Relaxed structures from a DFT study of interstitial H in amorphous InGaZnO4 of low density (5.24 g/cm³)

They can include metastable forms and reference structures, such as a clean host or a free molecule. Learned potentials proposed many of the starting structures, and made any amorphous part.

A periodic cell (Ga24HIn24O96Zn24, charge +1), relaxed in HSE06:
169
Lattice="13.3354 0 0 0 13.3354 0 0 0 13.3354" pbc="T T T"
Ga 11.116 1.205 0.135
O 13.247 5.02 0.062
O 6.207 8.931 0.112
In 1.078 6.632 0.341
In 12.841 9.832 0.272
O 9.363 1.857 0.361
O 6.659 0.64 0.539
Ga 9.139 3.659 0.539
Zn 7.371 7.322 0.486
O 4.519 11.297 0.504
O 4.602 3.385 0.595
Ga 5.47 4.984 0.581
O 3.055 6.978 0.661
O 10.866 9.984 0.812
Zn 0.088 3.368 0.942
Zn 5.016 13.058 0.852
O 7.248 4.075 1.001
Zn 6.056 2.332 1.244
Ga 2.012 0.861 1.319
O 0.053 8.135 1.357
O 8.695 12.438 1.441
O 1.765 2.656 1.468
O 11.501 0.169 1.646
In 5.733 10.099 1.721
H 7.621 4.491 1.805
In 10.559 11.65 1.905
O 3.692 0.531 1.973
O 9.62 4.431 2.073
O 12.066 2.841 2.246
In 3.319 3.737 2.244
O 4.836 5.405 2.317
O 7.592 6.79 2.291
O 13.046 10.656 2.357
O 4.24 8.885 2.5
O 0.746 0.285 2.596
In 7.488 0.16 2.71
O 1.968 5.335 2.689
In 3.4 6.959 2.77
Ga 12.464 1.183 2.86
O 5.891 12.054 2.931
Ga 0.002 8.898 3.036
O 2.484 11.412 3.018
O 6.353 1.84 3.109
Ga 11.019 4.161 3.14
O 7.229 9.658 3.133
Ga 0.741 11.885 3.232
O 12.34 5.483 3.35
Zn 6.345 5.733 3.486
Ga 3.079 9.773 3.591
Ga 7.817 7.987 3.666
O 1.682 8.591 3.784
In 4.044 12.674 3.795
Ga 0.667 4.881 3.903
O 10.453 11.38 3.945
O 3.905 3.038 4.131
O 0.685 3.122 4.439
O 12.205 8.521 4.374
O 11.972 1.027 4.594
Ga 5.688 2.706 4.603
O 8.237 0.272 4.723
In 6.573 10.797 4.725
O 6.455 4.338 4.809
O 6.632 7.125 4.797
O 9.255 8.207 4.783
Zn 10.663 9.612 4.81
O 4.225 10.559 4.791
O 10.764 3.715 4.882
Zn 12.138 6.64 4.896
O 3.595 7.066 4.871
O 0.276 11.855 5.017
O 2.886 0.33 5.129
Ga 9.574 12.39 5.203
In 2.38 2.286 5.28
Zn 12.326 2.76 5.473
O 0.694 5.818 5.522
Zn 1.847 7.474 5.588
O 8.319 11.24 5.83
O 5.665 12.369 5.834
Ga 12.456 13.085 5.775
In 5.14 7.743 6.09
Ga 6.956 0.299 6.174
O 5.877 1.809 6.193
Zn 1.751 12.543 6.175
O 8.777 5.488 6.311
Ga 9.428 7.174 6.32
Ga 6.996 5.065 6.393
O 6.352 9.546 6.436
O 10.834 12.7 6.517
O 11.224 6.829 6.577
Zn 10.276 4.26 6.657
O 10.553 9.699 6.865
In 4.534 10.728 6.891
O 0.34 0.336 7.016
O 1.797 2.845 7.132
Zn 0.668 4.539 7.08
O 0.976 8.261 7.121
O 12.268 3.537 7.277
In 8.321 9.876 7.336
O 5.924 6.272 7.382
O 3.891 8.78 7.403
In 12.197 8.438 7.523
O 2.616 11.539 7.518
O 7.08 3.865 7.769
O 8.599 7.915 7.804
Zn 11.217 11.308 7.799
O 7.594 0.353 7.907
Zn 1.431 10.057 7.964
Ga 1.009 1.547 8.211
O 12.856 10.356 8.337
In 5.936 2.23 8.441
O 9.842 3.453 8.42
O 1.579 5.223 8.672
In 7.114 6.992 8.907
O 4.875 11.015 8.948
Ga 11.653 3.007 9.032
Zn 3.689 5.133 9.047
In 1.519 7.289 9.034
O 8.044 10.864 9.121
In 8.951 1.218 9.229
O 4.401 3.443 9.151
Ga 8.266 4.047 9.187
O 5.16 0.483 9.331
O 2.34 0.9 9.291
O 12.768 7.538 9.316
In 3.443 12.567 9.251
In 4.241 8.848 9.507
O 10.904 1.345 9.571
O 0.015 2.198 9.578
O 3.509 6.873 9.62
O 2.085 9.29 9.648
In 6.52 12.281 9.591
O 10.844 11.712 9.674
O 7.547 2.527 9.948
O 8.226 5.677 9.976
O 6.252 8.424 10.03
Zn 3.149 2.452 10.13
Zn 0.75 4.143 10.066
O 12.157 4.41 10.174
Zn 12.54 10.699 10.248
Ga 9.23 11.484 10.411
Zn 11.676 0.004 10.675
O 8.265 13.1 10.73
O 0.014 12.38 10.839
Ga 12.422 7.678 11.085
O 3.107 11.989 11.247
O 1.923 3.263 11.312
O 6.084 11.262 11.429
Zn 9.234 6.241 11.551
Zn 1.919 9.158 11.591
In 7.149 9.427 11.617
O 11.934 9.415 11.621
Zn 0.656 1.887 11.707
O 3.908 9.166 11.711
O 11.144 6.683 11.846
O 0.82 7.535 11.787
O 8.88 10.568 11.911
Ga 1.412 12.221 11.993
In 11.676 4.638 12.126
Ga 4.401 10.932 12.064
O 9.629 4.452 12.338
O 10.579 13.199 12.333
O 8.564 7.881 12.356
Zn 10.057 9.163 12.6
O 12.343 2.398 12.755
O 1.206 10.558 12.759
In 8.481 0.039 12.859
O 1.433 0.448 12.95
O 5.872 6.325 12.868
Zn 4.516 7.752 12.947

A periodic cell (Ga24HIn24O96Zn24, charge +1), relaxed in r2SCAN:
169
Lattice="13.3354 0 0 0 13.3354 0 0 0 13.3354" pbc="T T T"
Ga 11.091 1.218 0.116
O 6.189 8.926 0.143
O 13.18 5.081 0.16
In 12.875 9.645 0.243
O 9.332 1.8 0.377
O 6.711 0.491 0.542
O 4.606 3.297 0.498
Zn 7.359 7.355 0.544
O 4.43 11.299 0.519
Ga 8.965 3.586 0.572
Ga 5.572 4.884 0.574
In 1.099 6.634 0.568
O 3.12 6.905 0.623
Zn 0.164 3.357 0.837
Zn 5.014 13.033 0.841
O 10.909 9.893 0.862
O 7.182 3.911 1.031
Zn 6.071 2.23 1.158
Ga 2.022 0.874 1.305
O 1.781 2.674 1.507
O 8.812 12.311 1.507
O 11.532 0.198 1.634
O 0.101 8.154 1.618
In 5.59 10.036 1.752
O 3.699 0.528 1.959
In 10.745 11.599 1.974
O 12.126 2.865 2.198
In 3.396 3.748 2.184
O 9.517 4.251 2.234
O 4.918 5.276 2.304
O 7.708 6.717 2.334
O 12.93 10.762 2.414
O 4.005 8.892 2.453
O 0.782 0.33 2.635
O 1.964 5.402 2.644
In 7.517 0.029 2.685
In 3.653 6.857 2.742
Ga 12.491 1.201 2.846
Zn 7.667 4.844 2.807
O 5.915 11.916 2.936
O 2.48 11.433 3.016
O 6.23 1.606 3.057
Ga 11.102 4.141 3.057
Ga 13.207 9.042 3.207
O 6.854 9.306 3.309
Ga 0.753 11.919 3.253
O 12.295 5.455 3.491
Ga 2.979 9.765 3.673
In 4.073 12.67 3.786
Ga 0.716 4.935 3.899
Ga 7.578 7.706 3.862
O 10.445 11.367 4.021
O 1.451 8.917 4.147
O 4.003 3.13 4.152
O 0.728 3.17 4.442
O 7 4.039 4.437
Ga 5.785 2.676 4.483
O 12.007 8.549 4.462
O 11.953 1.059 4.587
O 8.215 0.236 4.75
H 10.047 2.883 4.837
O 10.769 3.526 4.836
O 3.544 7.227 4.839
O 4.178 10.567 4.818
In 6.498 10.705 4.773
O 9.063 8.205 4.863
Zn 10.434 9.604 4.868
Zn 12.186 6.715 4.981
O 0.269 11.891 5.047
O 2.931 0.363 5.138
O 6.641 6.748 5.212
In 2.463 2.332 5.254
Ga 9.492 12.327 5.266
O 0.714 5.9 5.508
Zn 12.521 2.664 5.576
Zn 1.81 7.615 5.63
O 8.307 11.052 5.818
O 5.63 12.379 5.818
Ga 12.397 13.075 5.77
Ga 7.268 5.104 5.911
O 9.07 5.444 5.931
Ga 6.923 0.281 6.2
O 5.99 1.905 6.187
Zn 1.725 12.636 6.169
In 5.005 7.667 6.254
Ga 9.411 7.186 6.358
O 6.215 9.48 6.528
O 10.789 12.688 6.546
Zn 10.647 4.637 6.748
O 11.219 6.755 6.688
O 0.301 0.538 6.91
In 4.413 10.752 6.915
O 10.422 9.582 6.988
O 1.86 2.92 7.109
Zn 0.799 4.633 7.055
O 12.346 3.669 7.224
O 0.893 8.287 7.193
In 8.181 9.756 7.431
O 3.661 8.842 7.457
O 7.019 4.358 7.577
In 12.149 8.443 7.635
O 2.527 11.651 7.565
O 7.755 0.051 7.822
O 8.388 7.725 7.792
Zn 11.109 11.263 7.805
O 5.223 6.422 7.9
Zn 1.387 10.119 8.002
Ga 1.041 1.636 8.195
In 5.817 2.471 8.293
O 9.941 3.664 8.311
O 12.788 10.399 8.348
O 1.614 5.304 8.66
Ga 8.311 4.175 8.944
Ga 11.642 3.097 9.041
Zn 3.863 5.445 8.988
In 6.894 6.849 8.992
O 4.827 11.062 8.957
O 5.212 0.559 9.101
In 8.914 1.152 9.149
In 1.493 7.359 9.079
O 4.395 3.636 9.189
O 2.361 1.063 9.328
O 7.994 10.706 9.267
In 3.447 12.696 9.259
O 12.75 7.538 9.437
O 13.324 2.278 9.528
O 7.529 2.609 9.538
In 6.509 12.301 9.53
O 10.845 1.461 9.567
In 4.175 8.865 9.558
O 1.979 9.389 9.722
O 10.786 11.797 9.652
O 8.189 5.648 10.017
O 3.328 6.964 10.016
Zn 3.101 2.702 10.137
Zn 0.734 4.272 10.056
O 6.187 8.429 10.091
O 12.138 4.486 10.2
Zn 12.503 10.776 10.268
Ga 9.206 11.5 10.435
Zn 11.655 0.088 10.627
O 8.235 13.133 10.68
O 0.007 12.478 10.764
Ga 12.312 7.758 11.177
O 3.073 12.081 11.249
O 1.822 3.355 11.345
O 6.032 11.346 11.43
Zn 0.603 1.906 11.632
Zn 9.151 6.272 11.601
In 7.1 9.503 11.625
O 11.768 9.515 11.575
Zn 1.901 9.204 11.659
O 3.875 9.214 11.758
O 11.06 6.702 11.894
Ga 1.359 12.28 11.987
O 8.799 10.791 12.064
Ga 4.347 10.992 12.067
In 11.627 4.668 12.176
O 0.565 7.853 12.197
O 10.613 13.198 12.296
O 8.532 7.98 12.357
O 9.582 4.521 12.493
O 12.31 2.439 12.723
Zn 9.971 9.283 12.661
Zn 4.52 7.674 12.845
O 1.145 10.644 12.785
O 1.371 0.517 12.943
O 5.942 6.302 12.9
In 8.524 13.145 12.882

A periodic cell (Ga24HIn24O96Zn24, charge +1), relaxed in HSE06:
169
Lattice="13.3354 0 0 0 13.3354 0 0 0 13.3354" pbc="T T T"
Ga 11.089 1.231 0.119
O 13.186 5.086 0.162
O 6.187 8.928 0.17
In 12.855 9.7 0.248
O 9.334 1.831 0.362
O 6.694 0.512 0.526
O 4.603 3.308 0.528
In 1.085 6.656 0.525
O 4.463 11.292 0.511
Ga 8.967 3.611 0.576
Ga 5.56 4.893 0.597
Zn 7.353 7.348 0.56
O 3.086 6.93 0.658
O 10.894 9.938 0.843
Zn 5.002 13.042 0.817
Zn 0.16 3.367 0.86
O 7.186 3.936 1.031
Zn 6.088 2.253 1.159
Ga 2.016 0.883 1.302
O 1.788 2.678 1.514
O 8.781 12.353 1.49
O 11.501 0.2 1.637
O 0.07 8.167 1.556
In 5.585 10.034 1.769
O 3.683 0.504 1.95
In 10.693 11.617 1.959
O 12.125 2.857 2.215
In 3.393 3.754 2.205
O 9.526 4.256 2.237
O 4.893 5.292 2.311
O 7.71 6.727 2.357
O 12.931 10.752 2.397
O 4.026 8.885 2.484
O 0.76 0.314 2.603
In 7.487 0.027 2.693
O 1.983 5.385 2.686
Ga 12.477 1.187 2.845
Zn 7.68 4.851 2.82
In 3.632 6.858 2.764
O 2.464 11.41 3
O 5.896 11.924 2.954
O 6.253 1.626 3.054
Ga 11.102 4.133 3.068
Ga 13.209 9.028 3.165
Ga 0.743 11.911 3.234
O 6.853 9.324 3.323
O 12.301 5.435 3.5
Ga 2.978 9.758 3.68
In 4.033 12.652 3.757
Ga 0.72 4.928 3.917
Ga 7.573 7.721 3.876
O 10.417 11.357 3.989
O 1.455 8.873 4.095
O 4.008 3.114 4.156
O 6.992 4.048 4.447
O 12.008 8.536 4.41
Ga 5.793 2.675 4.49
O 0.742 3.17 4.466
O 11.963 1.056 4.589
O 8.208 0.219 4.745
H 10.043 2.88 4.846
O 10.758 3.524 4.842
Zn 10.448 9.592 4.849
O 4.148 10.598 4.827
In 6.485 10.716 4.782
O 3.556 7.239 4.857
O 9.066 8.201 4.867
Zn 12.187 6.718 4.973
O 0.277 11.899 5.027
O 2.929 0.363 5.113
O 6.649 6.75 5.223
In 2.475 2.329 5.261
Ga 9.494 12.317 5.25
O 0.71 5.898 5.514
Zn 12.515 2.671 5.572
Zn 1.804 7.609 5.622
O 8.305 11.054 5.805
Ga 12.41 13.073 5.766
Ga 7.268 5.103 5.924
O 5.651 12.351 5.867
O 9.063 5.457 5.976
Ga 6.929 0.273 6.207
O 5.98 1.885 6.183
Zn 1.738 12.632 6.161
In 5.02 7.659 6.265
Ga 9.418 7.2 6.368
O 6.219 9.475 6.511
O 10.803 12.657 6.517
O 11.224 6.772 6.683
Zn 10.64 4.641 6.781
O 0.307 0.512 6.918
In 4.421 10.741 6.921
O 10.439 9.577 6.974
O 1.852 2.9 7.104
Zn 0.795 4.621 7.062
O 12.336 3.66 7.232
O 0.899 8.296 7.191
In 8.183 9.771 7.407
O 3.703 8.835 7.47
O 7.03 4.292 7.555
In 12.159 8.444 7.64
O 2.537 11.644 7.56
O 7.75 0.107 7.836
O 8.405 7.761 7.8
Zn 11.105 11.257 7.811
O 5.298 6.411 7.894
Zn 1.383 10.125 8.017
Ga 1.036 1.622 8.194
In 5.836 2.452 8.292
O 9.943 3.687 8.351
O 12.782 10.391 8.361
O 1.603 5.309 8.657
Ga 8.295 4.18 8.944
Zn 3.917 5.44 8.974
In 6.923 6.908 9.008
O 4.821 11.067 8.955
O 5.213 0.554 9.121
Ga 11.64 3.088 9.054
In 1.504 7.355 9.068
In 8.893 1.166 9.185
O 4.406 3.617 9.159
O 7.993 10.765 9.201
O 2.367 1.043 9.308
In 3.452 12.688 9.255
O 12.763 7.543 9.423
O 13.318 2.259 9.522
In 6.497 12.297 9.534
O 10.825 1.456 9.561
O 7.522 2.622 9.565
In 4.179 8.868 9.565
O 1.995 9.374 9.715
O 10.771 11.781 9.662
O 8.18 5.662 10.001
O 3.349 6.964 9.967
Zn 3.126 2.672 10.123
Zn 0.746 4.265 10.051
O 6.194 8.461 10.103
O 12.152 4.456 10.226
Zn 12.49 10.779 10.275
Ga 9.179 11.497 10.424
Zn 11.628 0.078 10.628
O 8.222 13.132 10.7
O 13.324 12.478 10.79
Ga 12.338 7.751 11.166
O 3.073 12.069 11.243
O 1.844 3.34 11.321
O 6.03 11.326 11.419
Zn 0.615 1.914 11.64
Zn 9.16 6.27 11.591
O 11.8 9.498 11.596
Zn 1.9 9.202 11.652
In 7.09 9.49 11.667
O 3.877 9.209 11.761
O 11.073 6.703 11.865
O 8.795 10.736 12.019
Ga 1.361 12.28 11.982
O 0.612 7.795 12.126
Ga 4.35 10.983 12.062
In 11.639 4.684 12.181
O 10.585 13.222 12.303
O 8.524 7.959 12.377
O 9.606 4.537 12.508
Zn 9.975 9.264 12.648
O 12.322 2.435 12.741
O 1.134 10.642 12.771
O 1.392 0.512 12.937
O 5.919 6.306 12.924
Zn 4.502 7.676 12.877
In 8.512 13.217 12.883

A periodic cell (Ga24HIn24O96Zn24, charge +1), relaxed in r2SCAN:
169
Lattice="13.3354 0 0 0 13.3354 0 0 0 13.3354" pbc="T T T"
Ga 11.119 1.208 0.091
O 6.219 8.933 0.116
O 13.201 5.098 0.168
H 9.881 5.49 0.21
O 9.357 1.825 0.272
In 12.888 9.665 0.264
O 6.722 0.494 0.548
O 4.593 3.304 0.499
Zn 7.368 7.366 0.516
O 4.441 11.281 0.515
Ga 5.573 4.879 0.585
In 1.121 6.645 0.605
O 3.144 6.913 0.619
Ga 8.946 3.483 0.807
Zn 5.027 13.014 0.829
Zn 0.123 3.391 0.925
O 10.917 9.917 0.869
O 7.166 3.881 1.082
Zn 6.012 2.206 1.187
Ga 2.017 0.881 1.286
O 1.774 2.681 1.48
O 8.832 12.34 1.508
O 11.544 0.206 1.613
O 0.107 8.17 1.625
In 5.605 10.024 1.744
O 3.7 0.527 1.925
In 10.758 11.616 1.998
O 12.059 2.865 2.204
In 3.379 3.754 2.189
O 4.926 5.273 2.311
O 7.724 6.736 2.317
O 9.487 4.271 2.366
O 12.931 10.77 2.422
O 4.024 8.891 2.462
O 0.784 0.33 2.611
O 1.965 5.415 2.623
In 7.512 0.017 2.698
In 3.666 6.859 2.742
Ga 12.49 1.211 2.846
Zn 7.61 4.882 2.866
O 5.909 11.912 2.928
O 2.484 11.427 3.003
O 6.216 1.59 3.076
Ga 11.083 4.116 3.223
Ga 13.199 9.045 3.224
O 6.883 9.327 3.299
Ga 0.76 11.928 3.26
O 12.321 5.514 3.355
Ga 2.982 9.763 3.675
In 4.068 12.668 3.766
Ga 0.689 4.94 3.869
Ga 7.586 7.721 3.861
O 10.427 11.35 4.027
O 3.983 3.107 4.142
O 1.451 8.921 4.147
O 0.738 3.171 4.401
Ga 5.759 2.664 4.498
O 6.904 4.074 4.459
O 12.002 8.535 4.47
O 12.008 1.012 4.581
O 8.191 0.194 4.75
O 3.518 7.221 4.829
O 4.183 10.562 4.819
In 6.505 10.71 4.778
O 10.904 3.607 4.929
Zn 12.12 6.655 4.93
O 9.056 8.192 4.888
Zn 10.429 9.587 4.88
O 2.928 0.35 5.124
O 0.288 11.872 5.053
In 2.433 2.317 5.241
O 6.597 6.778 5.183
Ga 9.497 12.323 5.279
Zn 12.47 2.687 5.527
O 0.688 5.874 5.494
Zn 1.769 7.581 5.601
O 8.309 11.046 5.838
O 5.627 12.377 5.826
Ga 12.422 13.065 5.792
Ga 7.206 5.138 5.917
O 8.996 5.452 5.968
Ga 6.923 0.278 6.202
O 5.995 1.907 6.207
In 4.971 7.697 6.232
Zn 1.743 12.618 6.175
Ga 9.421 7.165 6.385
O 6.215 9.48 6.533
Zn 10.549 4.44 6.609
O 10.8 12.675 6.55
O 11.222 6.754 6.664
In 4.426 10.768 6.92
O 0.318 0.448 6.985
Zn 0.769 4.596 7.028
O 10.412 9.57 6.999
O 1.867 2.888 7.112
O 0.904 8.271 7.186
O 12.391 3.574 7.284
In 8.183 9.74 7.44
O 3.651 8.868 7.46
O 6.962 4.433 7.613
In 12.157 8.416 7.6
O 2.542 11.644 7.579
O 7.758 0.031 7.822
O 8.387 7.712 7.823
Zn 11.125 11.243 7.793
O 5.161 6.441 7.874
Zn 1.404 10.102 7.989
Ga 1.037 1.618 8.207
In 5.79 2.47 8.305
O 9.918 3.587 8.276
O 12.797 10.368 8.332
O 1.614 5.298 8.621
Ga 8.313 4.165 8.887
In 6.857 6.801 8.942
Ga 11.657 3.046 8.992
Zn 3.821 5.437 8.963
O 4.838 11.06 8.969
O 5.21 0.559 9.103
In 8.922 1.168 9.107
In 1.488 7.353 9.067
O 4.39 3.645 9.21
O 7.983 10.674 9.297
In 3.447 12.694 9.266
O 2.37 1.066 9.35
O 12.747 7.533 9.436
O 7.523 2.615 9.515
In 6.513 12.31 9.525
O 10.848 1.441 9.571
O 0 2.235 9.579
In 4.174 8.849 9.551
O 10.798 11.769 9.646
O 1.971 9.381 9.727
Zn 0.733 4.25 9.991
O 8.208 5.629 10
O 3.313 6.956 10.016
O 12.111 4.463 10.145
O 6.184 8.375 10.094
Zn 3.091 2.708 10.151
Zn 12.516 10.742 10.245
Ga 9.208 11.519 10.415
Zn 11.674 0.063 10.606
O 8.243 13.15 10.658
O 0.01 12.438 10.755
Ga 12.341 7.764 11.18
O 1.808 3.401 11.337
Zn 9.242 6.499 11.316
O 3.078 12.08 11.257
O 6.035 11.359 11.431
Zn 0.625 1.918 11.627
In 7.101 9.52 11.577
O 11.765 9.502 11.584
Zn 1.908 9.193 11.661
O 3.887 9.207 11.749
O 11.085 6.633 11.825
Ga 1.359 12.274 11.98
In 11.757 4.621 12.125
O 8.784 10.843 12.063
Ga 4.35 10.985 12.062
O 0.569 7.844 12.214
O 8.578 8.023 12.316
O 10.624 13.193 12.282
O 12.302 2.479 12.714
Zn 9.974 9.38 12.66
Zn 4.54 7.664 12.827
O 1.16 10.639 12.788
O 1.353 0.522 12.923
O 9.71 4.747 12.94
O 5.965 6.289 12.905
In 8.524 13.116 12.866

A periodic cell (Ga24HIn24O96Zn24, charge +1), relaxed in HSE06:
169
Lattice="13.3354 0 0 0 13.3354 0 0 0 13.3354" pbc="T T T"
Ga 11.106 1.224 0.098
O 13.209 5.097 0.169
H 9.906 5.502 0.209
O 6.228 8.939 0.155
O 9.351 1.859 0.258
In 12.863 9.736 0.277
O 6.703 0.515 0.523
O 4.585 3.324 0.521
Zn 7.372 7.36 0.535
O 4.475 11.272 0.512
Ga 5.557 4.896 0.606
In 1.113 6.662 0.555
O 3.117 6.94 0.658
Ga 8.94 3.512 0.796
Zn 5.018 13.021 0.807
Zn 0.127 3.397 0.943
O 10.896 9.973 0.851
O 7.167 3.912 1.074
Zn 6.026 2.232 1.168
Ga 2.013 0.888 1.28
O 1.782 2.683 1.493
O 0.074 8.18 1.547
O 8.792 12.383 1.493
O 11.508 0.212 1.619
In 5.606 10.027 1.771
O 3.686 0.503 1.914
In 10.698 11.641 1.984
O 12.064 2.855 2.216
In 3.375 3.764 2.208
O 4.901 5.291 2.319
O 7.732 6.749 2.343
O 9.493 4.278 2.356
O 12.937 10.756 2.398
O 4.053 8.883 2.499
O 0.764 0.308 2.572
In 7.483 0.028 2.704
O 1.975 5.403 2.66
Ga 12.482 1.196 2.841
In 3.642 6.86 2.772
Zn 7.622 4.888 2.876
O 5.892 11.926 2.95
O 2.47 11.401 2.985
O 6.238 1.623 3.057
Ga 11.077 4.099 3.225
Ga 13.207 9.024 3.171
Ga 0.754 11.917 3.237
O 6.889 9.345 3.319
O 12.313 5.484 3.385
Ga 2.985 9.756 3.683
In 4.027 12.653 3.737
Ga 0.689 4.937 3.888
Ga 7.592 7.735 3.881
O 10.41 11.347 3.998
O 3.984 3.1 4.144
O 1.463 8.86 4.078
O 0.745 3.175 4.425
O 12.003 8.526 4.4
Ga 5.766 2.665 4.497
O 6.906 4.082 4.468
O 12.034 1.001 4.578
O 8.187 0.191 4.74
O 4.153 10.596 4.83
In 6.497 10.726 4.787
O 10.855 3.559 4.915
Zn 12.124 6.669 4.934
O 3.541 7.227 4.857
O 9.066 8.179 4.905
Zn 10.449 9.578 4.866
O 0.305 11.871 5.03
O 2.922 0.357 5.094
In 2.444 2.322 5.249
O 6.618 6.771 5.194
Ga 9.506 12.328 5.258
Zn 12.459 2.69 5.513
O 0.683 5.877 5.501
Zn 1.772 7.575 5.599
O 8.31 11.066 5.815
Ga 12.444 13.055 5.784
Ga 7.191 5.126 5.944
O 5.653 12.346 5.883
O 8.976 5.458 6.101
Ga 6.93 0.276 6.205
O 5.96 1.873 6.184
In 5.005 7.687 6.246
Zn 1.763 12.61 6.164
Ga 9.443 7.176 6.416
O 6.234 9.476 6.513
O 10.819 12.661 6.519
Zn 10.458 4.311 6.616
O 11.242 6.819 6.66
In 4.444 10.755 6.929
O 0.327 0.407 6.995
Zn 0.727 4.587 7.04
O 10.438 9.603 6.979
O 1.828 2.869 7.1
O 0.921 8.294 7.183
O 12.334 3.558 7.285
In 8.208 9.779 7.406
O 3.715 8.852 7.475
O 6.954 4.281 7.567
In 12.174 8.442 7.608
O 2.562 11.636 7.572
O 7.75 0.115 7.838
O 8.434 7.78 7.849
Zn 11.131 11.263 7.805
O 5.303 6.412 7.857
Zn 1.405 10.114 8.008
Ga 1.03 1.594 8.204
In 5.803 2.442 8.296
O 9.854 3.506 8.317
O 12.801 10.376 8.348
O 1.573 5.305 8.616
Ga 8.255 4.159 8.898
Zn 3.917 5.437 8.944
Ga 11.641 3.013 9.004
In 6.914 6.916 8.977
O 4.834 11.066 8.974
O 5.204 0.552 9.115
In 8.899 1.226 9.143
In 1.503 7.346 9.05
O 4.381 3.62 9.159
O 7.98 10.748 9.223
O 2.371 1.047 9.335
In 3.451 12.687 9.263
O 12.765 7.557 9.423
In 6.506 12.318 9.525
O 10.835 1.41 9.578
O 13.329 2.22 9.563
O 7.48 2.631 9.592
In 4.177 8.871 9.563
O 1.995 9.366 9.721
O 10.79 11.736 9.669
O 3.353 6.957 9.934
Zn 0.721 4.241 9.976
O 8.211 5.655 9.967
Zn 3.099 2.694 10.133
O 6.191 8.431 10.126
O 12.091 4.419 10.162
Zn 12.507 10.734 10.261
Ga 9.177 11.53 10.398
Zn 11.642 0.035 10.624
O 8.233 13.161 10.672
O 13.327 12.431 10.787
Ga 12.374 7.744 11.174
O 1.81 3.392 11.311
Zn 9.255 6.488 11.322
O 3.078 12.068 11.253
O 6.033 11.353 11.425
Zn 0.63 1.921 11.626
In 7.092 9.527 11.639
O 11.806 9.472 11.618
Zn 1.907 9.186 11.657
O 11.109 6.618 11.799
O 3.889 9.205 11.76
O 8.779 10.812 12.026
Ga 1.363 12.271 11.977
In 11.772 4.617 12.131
O 0.64 7.757 12.121
Ga 4.353 10.982 12.061
O 8.579 8.005 12.33
O 10.594 13.209 12.304
Zn 9.981 9.371 12.642
O 12.304 2.478 12.728
O 1.149 10.632 12.775
O 1.373 0.519 12.914
O 9.727 4.767 12.94
O 5.948 6.302 12.93
Zn 4.527 7.676 12.87
In 8.507 13.171 12.86
